Relaxed structures: P63/mmc VP(10-10) on F-43m BAs(100)

5 cells of VP(10-10) on 8 of BAs(100), with [1-21-3] along [011]; the film is strained by −2.4% and −3.6% in the plane and +2.7% along its normal. The learned potential PET-MAD placed the film on the substrate, for up to three pairs of terminations. DFT then relaxed up to 6 Å on each side of the interface, with the rest of the substrate held and the rest of the film rigid, and the same atoms of each slab alone.

The interface (80 As, 80 B, 50 P and 50 V atoms), relaxed in r2SCAN+rVV10:
260
Lattice="6.7606 0 0 0 13.5212 0 0 0 51.84" pbc="T T F"
As 3.379 2.132 6.712
As 3.378 4.646 6.712
As 3.379 8.892 6.712
As 3.378 11.406 6.712
B 2.387 1.757 8.449
B 2.387 8.517 8.449
B 4.371 1.76 8.452
B 2.39 5.006 8.455
B 4.367 5.01 8.457
B 4.371 8.52 8.452
B 2.39 11.767 8.455
B 4.367 11.771 8.457
As 1.796 0.002 9.333
As 4.967 0.004 9.33
As 1.796 6.762 9.333
As 4.967 6.765 9.33
As 1.741 3.38 9.468
As 5.02 3.385 9.466
As 1.741 10.141 9.468
As 5.02 10.146 9.466
B 0 0.001 10.476
B 0 6.762 10.476
B 0 3.382 10.588
B 0 10.142 10.588
B 3.382 0.001 10.707
B 3.382 6.762 10.707
B 3.381 3.38 10.769
B 3.381 10.141 10.769
As 0.001 1.676 11.772
As 0.001 5.089 11.772
As 0.001 8.436 11.772
As 0.001 11.85 11.772
As 3.381 1.679 11.878
As 3.381 5.083 11.878
As 3.381 8.44 11.878
As 3.381 11.843 11.878
B 1.69 1.69 13.016
B 5.07 1.69 13.016
B 1.69 5.07 13.016
B 5.07 5.07 13.016
B 1.69 8.451 13.016
B 5.07 8.451 13.016
B 1.69 11.831 13.016
B 5.07 11.831 13.016
As 1.69 0 14.211
As 5.07 0 14.211
As 1.69 3.38 14.211
As 5.07 3.38 14.211
As 1.69 6.761 14.211
As 5.07 6.761 14.211
As 1.69 10.141 14.211
As 5.07 10.141 14.211
B 0 0 15.406
B 3.38 0 15.406
B 0 3.38 15.406
B 3.38 3.38 15.406
B 0 6.761 15.406
B 3.38 6.761 15.406
B 0 10.141 15.406
B 3.38 10.141 15.406
As 0 1.69 16.601
As 3.38 1.69 16.601
As 0 5.07 16.601
As 3.38 5.07 16.601
As 0 8.451 16.601
As 3.38 8.451 16.601
As 0 11.831 16.601
As 3.38 11.831 16.601
B 1.69 1.69 17.796
B 5.07 1.69 17.796
B 1.69 5.07 17.796
B 5.07 5.07 17.796
B 1.69 8.451 17.796
B 5.07 8.451 17.796
B 1.69 11.831 17.796
B 5.07 11.831 17.796
As 1.69 0 18.991
As 5.07 0 18.991
As 1.69 3.38 18.991
As 5.07 3.38 18.991
As 1.69 6.761 18.991
As 5.07 6.761 18.991
As 1.69 10.141 18.991
As 5.07 10.141 18.991
B 0 0 20.186
B 3.38 0 20.186
B 0 3.38 20.186
B 3.38 3.38 20.186
B 0 6.761 20.186
B 3.38 6.761 20.186
B 0 10.141 20.186
B 3.38 10.141 20.186
As 0 1.69 21.382
As 3.38 1.69 21.382
As 0 5.07 21.382
As 3.38 5.07 21.382
As 0 8.451 21.382
As 3.38 8.451 21.382
As 0 11.831 21.382
As 3.38 11.831 21.382
B 1.69 1.69 22.577
B 5.07 1.69 22.577
B 1.69 5.07 22.577
B 5.07 5.07 22.577
B 1.69 8.451 22.577
B 5.07 8.451 22.577
B 1.69 11.831 22.577
B 5.07 11.831 22.577
As 1.69 0 23.772
As 5.07 0 23.772
As 1.69 3.38 23.772
As 5.07 3.38 23.772
As 1.69 6.761 23.772
As 5.07 6.761 23.772
As 1.69 10.141 23.772
As 5.07 10.141 23.772
B 0 0 24.967
B 3.38 0 24.967
B 0 3.38 24.967
B 3.38 3.38 24.967
B 0 6.761 24.967
B 3.38 6.761 24.967
B 0 10.141 24.967
B 3.38 10.141 24.967
As 3.404 5.068 26.138
As 3.377 11.832 26.087
As 6.752 11.845 26.106
As 3.371 1.703 26.223
As 6.737 1.713 26.176
As 0.019 5.064 26.187
As 0.008 8.424 26.153
As 3.397 8.429 26.211
B 1.708 11.846 27.233
B 5.037 11.882 27.247
B 1.769 5.049 27.344
B 1.626 1.737 27.4
B 5.092 1.709 27.447
B 5.049 5.062 27.359
B 1.653 8.379 27.38
B 5.145 8.414 27.411
As 1.659 10.13 28.441
As 5.095 10.208 28.454
As 1.61 13.502 28.46
As 1.654 3.443 28.648
As 1.763 6.673 28.617
As 5.207 6.686 28.642
As 5.051 13.475 28.576
As 5.065 3.437 28.653
B 0.008 11.03 29.271
B 3.375 10.156 29.528
B 3.281 0.027 29.635
B 6.751 12.737 29.6
B 6.743 4.122 29.739
B 0.151 5.939 29.756
B 3.503 6.742 29.794
B 3.335 3.354 29.89
As 2.934 11.796 30.581
As 3.804 8.602 30.795
As 3.134 1.572 31.02
As 3.561 5.105 31.141
P 0.229 13.091 31.498
P 6.564 3.517 31.626
P 0.541 6.341 31.67
P 2.102 9.108 32.248
P 4.002 11.898 32.45
V 1.721 11.359 32.828
V 0.526 1.631 32.876
V 2.813 6.865 32.931
V 4.51 3.042 32.982
V 1.588 4.477 33.004
V 5.567 5.458 33.016
V 0.15 8.145 33.133
V 4.273 9.642 33.203
V 3.215 0.447 33.278
V 5.932 12.462 33.4
P 2.391 2.469 33.959
P 4.876 7.522 33.955
P 6.434 10.316 33.973
P 3.6 4.918 34.072
P 1.203 13.268 34.101
P 5.785 2.254 34.735
P 0.263 4.959 34.828
P 1.565 7.63 34.856
P 2.968 10.403 34.887
P 4.434 13.12 35.021
V 3.732 1.659 35.806
V 1.003 2.97 35.82
V 5.028 4.268 35.798
V 2.276 5.624 35.843
V 6.317 6.968 35.806
V 3.635 8.333 35.802
V 6.46 0.274 35.863
V 0.95 9.653 35.889
V 5.051 11.028 35.856
V 2.381 12.438 35.91
P 1.697 0.971 36.825
P 3.011 3.634 36.826
P 4.32 6.296 36.806
P 5.68 8.985 36.812
P 0.331 11.721 36.817
P 5.036 0.911 37.683
P 6.388 3.616 37.683
P 0.98 6.32 37.683
P 2.332 9.024 37.683
P 3.684 11.728 37.683
V 3.008 0.235 38.644
V 0.304 1.588 38.643
V 4.36 2.939 38.644
V 1.657 4.292 38.643
V 5.712 5.644 38.644
V 3.009 6.997 38.643
V 0.304 8.348 38.644
V 4.361 9.701 38.643
V 1.656 11.052 38.644
V 5.713 12.405 38.643
P 2.332 2.264 39.604
P 3.684 4.968 39.604
P 5.036 7.673 39.604
P 6.388 10.377 39.604
P 0.98 13.081 39.604
P 5.713 2.263 40.455
P 0.305 4.968 40.455
P 1.657 7.672 40.455
P 3.009 10.376 40.455
P 4.361 13.08 40.455
V 6.373 0.242 41.41
V 3.699 1.579 41.411
V 0.965 2.947 41.41
V 5.051 4.283 41.411
V 2.317 5.651 41.41
V 6.403 6.987 41.411
V 3.669 8.355 41.41
V 0.995 9.692 41.411
V 5.021 11.059 41.41
V 2.347 12.396 41.411
P 1.658 0.911 42.308
P 3.01 3.615 42.308
P 4.362 6.32 42.308
P 5.714 9.024 42.308
P 0.306 11.728 42.308
P 5.037 0.91 43.307
P 6.39 3.614 43.307
P 0.981 6.318 43.307
P 2.333 9.023 43.307
P 3.685 11.727 43.307
V 2.933 0.272 44.083
V 0.381 1.546 44.082
V 4.285 2.976 44.083
V 1.733 4.25 44.082
V 5.637 5.68 44.083
V 3.085 6.954 44.082
V 0.228 8.384 44.083
V 4.437 9.658 44.082
V 1.58 11.088 44.083
V 5.789 12.363 44.082
P 2.334 2.264 45.222
P 3.686 4.968 45.222
P 5.038 7.672 45.222
P 6.391 10.377 45.222
P 0.982 13.081 45.222

The strained slab of P63/mmc VP(10-10) alone (50 P and 50 V atoms), relaxed in r2SCAN+rVV10:
100
Lattice="6.7606 0 0 0 13.5212 0 0 0 26.88" pbc="T T F"
P 5.067 0.91 6.853
P 6.419 3.614 6.853
P 1.01 6.319 6.853
P 2.362 9.023 6.853
P 3.715 11.727 6.853
V 3.091 0.208 7.942
V 0.282 1.612 7.942
V 4.443 2.912 7.942
V 1.634 4.316 7.942
V 5.795 5.617 7.942
V 2.986 7.02 7.942
V 0.386 8.321 7.942
V 4.338 9.724 7.942
V 1.738 11.025 7.942
V 5.691 12.429 7.942
P 2.362 2.262 8.768
P 3.715 4.966 8.768
P 5.067 7.671 8.768
P 6.419 10.375 8.768
P 1.01 13.079 8.768
P 5.743 2.262 9.708
P 0.334 4.967 9.708
P 1.687 7.671 9.708
P 3.039 10.375 9.708
P 4.391 13.079 9.708
V 6.43 0.229 10.645
V 3.703 1.592 10.645
V 1.022 2.933 10.645
V 5.055 4.296 10.645
V 2.374 5.637 10.645
V 6.408 7 10.645
V 3.726 8.341 10.645
V 0.999 9.704 10.645
V 5.078 11.046 10.645
V 2.351 12.409 10.645
P 1.687 0.91 11.609
P 3.039 3.615 11.609
P 4.391 6.319 11.609
P 5.743 9.023 11.609
P 0.334 11.727 11.609
P 5.067 0.91 12.48
P 6.419 3.615 12.48
P 1.01 6.319 12.48
P 2.362 9.023 12.48
P 3.714 11.727 12.48
V 3.038 0.234 13.441
V 0.335 1.587 13.44
V 4.391 2.938 13.441
V 1.687 4.291 13.44
V 5.743 5.643 13.441
V 3.039 6.996 13.44
V 0.334 8.347 13.441
V 4.391 9.7 13.44
V 1.686 11.051 13.441
V 5.743 12.404 13.44
P 2.362 2.263 14.401
P 3.715 4.967 14.401
P 5.067 7.672 14.401
P 6.419 10.376 14.401
P 1.01 13.08 14.401
P 5.744 2.262 15.251
P 0.335 4.967 15.251
P 1.687 7.671 15.251
P 3.039 10.375 15.251
P 4.391 13.079 15.251
V 6.403 0.241 16.206
V 3.73 1.578 16.208
V 0.995 2.946 16.206
V 5.082 4.282 16.208
V 2.347 5.65 16.206
V 6.434 6.986 16.208
V 3.699 8.354 16.206
V 1.025 9.691 16.208
V 5.051 11.058 16.206
V 2.378 12.395 16.208
P 1.688 0.91 17.105
P 3.04 3.614 17.105
P 4.392 6.319 17.105
P 5.745 9.023 17.105
P 0.336 11.727 17.105
P 5.068 0.909 18.104
P 6.42 3.613 18.104
P 1.012 6.317 18.104
P 2.364 9.021 18.104
P 3.716 11.726 18.104
V 2.963 0.271 18.88
V 0.411 1.545 18.878
V 4.315 2.975 18.88
V 1.763 4.249 18.878
V 5.667 5.679 18.88
V 3.115 6.953 18.878
V 0.259 8.383 18.88
V 4.467 9.657 18.878
V 1.611 11.087 18.88
V 5.82 12.362 18.878
P 2.365 2.263 20.018
P 3.717 4.967 20.018
P 5.069 7.671 20.018
P 6.421 10.376 20.018
P 1.013 13.08 20.018

The interface (80 As, 80 B, 50 P and 50 V atoms), relaxed in r2SCAN+rVV10:
260
Lattice="6.7606 0 0 0 13.5212 0 0 0 51.2" pbc="T T F"
B 3.373 3.38 6.853
B 3.373 10.141 6.853
B 3.384 0 7.081
B 3.384 6.761 7.081
As 0.004 2.063 7.752
As 0.002 4.701 7.754
As 0.004 8.824 7.752
As 0.002 11.462 7.754
As 3.384 1.738 7.934
As 3.382 5.024 7.934
As 3.384 8.499 7.934
As 3.382 11.785 7.934
B 1.58 1.749 9.087
B 5.19 1.747 9.089
B 1.578 5.013 9.089
B 5.188 5.011 9.091
B 1.58 8.509 9.087
B 5.19 8.507 9.089
B 1.578 11.774 9.089
B 5.188 11.772 9.091
As 1.65 0.001 10.22
As 5.112 0 10.221
As 1.65 6.762 10.22
As 5.112 6.76 10.221
As 1.713 3.381 10.328
As 5.05 3.379 10.329
As 1.713 10.142 10.328
As 5.05 10.14 10.329
B 3.38 0 11.412
B 3.38 6.76 11.412
B 0 0 11.459
B 0.001 3.38 11.484
B 3.381 3.38 11.506
B 0 6.761 11.459
B 0.001 10.141 11.484
B 3.381 10.14 11.506
As 0 1.69 12.655
As 3.38 1.69 12.655
As 0 5.07 12.655
As 3.38 5.07 12.655
As 0 8.451 12.655
As 3.38 8.451 12.655
As 0 11.831 12.655
As 3.38 11.831 12.655
B 1.69 1.69 13.85
B 5.07 1.69 13.85
B 1.69 5.07 13.85
B 5.07 5.07 13.85
B 1.69 8.451 13.85
B 5.07 8.451 13.85
B 1.69 11.831 13.85
B 5.07 11.831 13.85
As 1.69 0 15.046
As 5.07 0 15.046
As 1.69 3.38 15.046
As 5.07 3.38 15.046
As 1.69 6.761 15.046
As 5.07 6.761 15.046
As 1.69 10.141 15.046
As 5.07 10.141 15.046
B 0 0 16.241
B 3.38 0 16.241
B 0 3.38 16.241
B 3.38 3.38 16.241
B 0 6.761 16.241
B 3.38 6.761 16.241
B 0 10.141 16.241
B 3.38 10.141 16.241
As 0 1.69 17.436
As 3.38 1.69 17.436
As 0 5.07 17.436
As 3.38 5.07 17.436
As 0 8.451 17.436
As 3.38 8.451 17.436
As 0 11.831 17.436
As 3.38 11.831 17.436
B 1.69 1.69 18.631
B 5.07 1.69 18.631
B 1.69 5.07 18.631
B 5.07 5.07 18.631
B 1.69 8.451 18.631
B 5.07 8.451 18.631
B 1.69 11.831 18.631
B 5.07 11.831 18.631
As 1.69 0 19.826
As 5.07 0 19.826
As 1.69 3.38 19.826
As 5.07 3.38 19.826
As 1.69 6.761 19.826
As 5.07 6.761 19.826
As 1.69 10.141 19.826
As 5.07 10.141 19.826
B 0 0 21.021
B 3.38 0 21.021
B 0 3.38 21.021
B 3.38 3.38 21.021
B 0 6.761 21.021
B 3.38 6.761 21.021
B 0 10.141 21.021
B 3.38 10.141 21.021
As 0 1.69 22.216
As 3.38 1.69 22.216
As 0 5.07 22.216
As 3.38 5.07 22.216
As 0 8.451 22.216
As 3.38 8.451 22.216
As 0 11.831 22.216
As 3.38 11.831 22.216
B 1.69 1.69 23.411
B 5.07 1.69 23.411
B 1.69 5.07 23.411
B 5.07 5.07 23.411
B 1.69 8.451 23.411
B 5.07 8.451 23.411
B 1.69 11.831 23.411
B 5.07 11.831 23.411
As 1.69 0 24.606
As 5.07 0 24.606
As 1.69 3.38 24.606
As 5.07 3.38 24.606
As 1.69 6.761 24.606
As 5.07 6.761 24.606
As 1.69 10.141 24.606
As 5.07 10.141 24.606
B 3.378 0.01 25.809
B 0 3.38 25.779
B 3.381 3.38 25.823
B 3.382 6.749 25.808
B 0.001 6.763 25.794
B 0 10.141 25.787
B 3.38 10.141 25.785
B 0 13.518 25.794
As 3.376 1.688 27.041
As 6.73 1.695 26.972
As 0.032 5.064 26.971
As 3.386 5.071 27.04
As 0.013 8.463 26.98
As 3.35 8.462 26.976
As 3.409 11.818 26.977
As 6.746 11.818 26.981
B 5.06 8.438 28.104
B 1.698 11.841 28.106
B 5.093 1.601 28.227
B 1.609 1.806 28.18
B 5.154 4.955 28.179
B 1.67 5.157 28.226
B 1.679 8.447 28.226
B 5.081 11.832 28.227
As 1.753 0.028 29.181
As 5.009 6.733 29.181
As 5.219 3.251 29.438
As 1.547 3.51 29.439
As 5.019 10.071 29.355
As 1.731 10.206 29.359
As 1.534 6.859 29.54
As 5.23 13.418 29.542
B 3.384 0.228 30.314
B 3.38 6.534 30.317
B 3.384 3.382 30.377
B 3.378 10.139 30.485
P 0.012 10.142 31.229
P 2.807 1.805 31.341
P 3.966 4.956 31.341
P 5.348 7.37 31.388
P 1.431 12.913 31.391
V 4.695 9.514 32.044
V 2.085 10.772 32.06
V 4.741 2.793 32.286
V 2.034 3.967 32.286
V 0.635 8.087 32.324
V 6.144 12.196 32.325
V 0.771 1.323 32.44
V 6.005 5.437 32.438
V 3.369 6.803 32.51
V 3.411 13.479 32.508
P 5.449 0.731 33.213
P 0.007 3.38 33.184
P 1.329 6.03 33.213
P 2.686 8.825 33.219
P 4.096 11.456 33.219
P 3.388 3.38 34.084
P 6.08 8.782 34.062
P 0.698 11.501 34.065
P 2.064 0.656 34.2
P 4.714 6.104 34.201
V 1.358 2.706 35.046
V 5.419 4.053 35.046
V 4.091 1.368 35.091
V 2.687 5.392 35.092
V 0.008 6.771 35.065
V 4.054 8.137 35.095
V 1.343 9.457 35.06
V 5.437 10.826 35.062
V 2.725 12.143 35.093
V 0.009 13.511 35.066
P 6.103 2.036 36.042
P 0.675 4.724 36.042
P 2.027 7.438 36.039
P 3.39 10.141 36.041
P 4.751 12.843 36.039
P 2.713 2.028 36.909
P 4.065 4.732 36.909
P 5.417 7.436 36.909
P 0.009 10.14 36.909
P 1.361 12.845 36.909
V 3.389 0 37.869
V 0.685 1.352 37.87
V 4.742 2.704 37.869
V 2.037 4.056 37.87
V 6.094 5.409 37.869
V 3.389 6.76 37.87
V 0.685 8.113 37.869
V 4.741 9.464 37.87
V 2.037 10.817 37.869
V 6.093 12.169 37.87
P 5.417 0.676 38.83
P 0.009 3.38 38.83
P 1.361 6.085 38.83
P 2.713 8.789 38.83
P 4.065 11.493 38.83
P 2.038 0.675 39.681
P 3.39 3.38 39.681
P 4.742 6.084 39.681
P 6.094 8.788 39.681
P 0.685 11.492 39.681
V 4.05 1.359 40.636
V 1.376 2.695 40.637
V 5.402 4.063 40.636
V 2.728 5.4 40.637
V 6.754 6.767 40.636
V 4.08 8.104 40.637
V 1.345 9.471 40.636
V 5.432 10.808 40.637
V 2.697 12.176 40.636
V 0.024 13.512 40.637
P 6.095 2.027 41.534
P 0.686 4.732 41.534
P 2.039 7.436 41.534
P 3.391 10.14 41.534
P 4.743 12.844 41.534
P 2.714 2.026 42.533
P 4.066 4.73 42.533
P 5.418 7.435 42.533
P 0.01 10.139 42.533
P 1.362 12.843 42.533
V 0.609 1.388 43.309
V 4.818 2.662 43.308
V 1.961 4.092 43.309
V 6.17 5.366 43.308
V 3.313 6.796 43.309
V 0.762 8.07 43.308
V 4.666 9.501 43.309
V 2.114 10.775 43.308
V 6.018 12.205 43.309
V 3.466 13.479 43.308
P 5.419 0.676 44.448
P 0.011 3.38 44.448
P 1.363 6.085 44.448
P 2.715 8.789 44.448
P 4.067 11.493 44.448
